Mg2ZnAs2 (Ibam)

Mg2ZnAs2 was modelled from Mg2ZnSb2 (Ibam; itself a constructed crystal) by replacing Sb by As.

How was it computed?
The geometry is from r2SCAN (VASP, 450 eV cutoff) under symmetry constraints. Single-point runs followed with vdW-DF2 (VASP). Values from PBEsol (VASP) and the machine-learned potential PET-OMat-S follow a separate relaxation.

Computing times, on virtual CPUs of a shared Intel Xeon server
Method | k-points | One run
r2SCAN (VASP) | 7×7×7 | not given
r2SCAN (GPAW) | 7×7×7 | 15 min on 8 CPUs
PBEsol (VASP) | 7×7×7 | not given
vdW-DF2 (VASP) | 7×7×7 | not given
HSE06 (VASP) | 6×6×6 | not given
HSE12s (VASP) | 4×4×4 | not given
PET-OMat-S | n/a | under 1 s on 1 CPU
One run is the wall time to compute the 10-atom cell from scratch, at fixed geometry with those k-points, plus any analysis of its bands, orbitals and charges, which differs between methods. HSE06 (VASP) takes its exact exchange from every second k-point along each axis.

vdW-DF2 is the second nonlocal van der Waals functional, made for molecules. vdW-DF2 typically makes a semiconductor's gap 1.0 eV too narrow.

Where are the atoms?
The crystal is orthorhombic (Ibam). Its primitive cell in POSCAR format:
Mg2ZnAs2
1.0
-3.2391 5.4935 2.7656
3.2391 -5.4935 2.7656
3.2391 5.4935 -2.7656
Mg Zn As
4 2 4
Direct
0.8684 0.6548 0.5231
0.1316 0.3452 0.4769
0.6316 0.1548 0.7864
0.3684 0.8452 0.2136
0.75 0.75 0
0.25 0.25 0
0.6301 0.7425 0.3726
0.3699 0.2575 0.6274
0.8699 0.2425 0.1124
0.1301 0.7575 0.8876

What is known of its stability?
At 0 K, PET-OMat-S finds no imaginary vibration in a supercell of 80 atoms.

What does the calculation predict?
Band gap (eV): r2SCAN gives 0.22, PBEsol gives 0.00, vdW-DF2 gives 0.00
Formation energy (eV/atom): r2SCAN gives −0.533, PBEsol gives −0.413, PET-OMat-S gives −0.405
Volume per atom (Å³): r2SCAN gives 19.68, PBEsol gives 19.50, PET-OMat-S gives 20.20
Bulk modulus (GPa): PET-OMat-S gives 56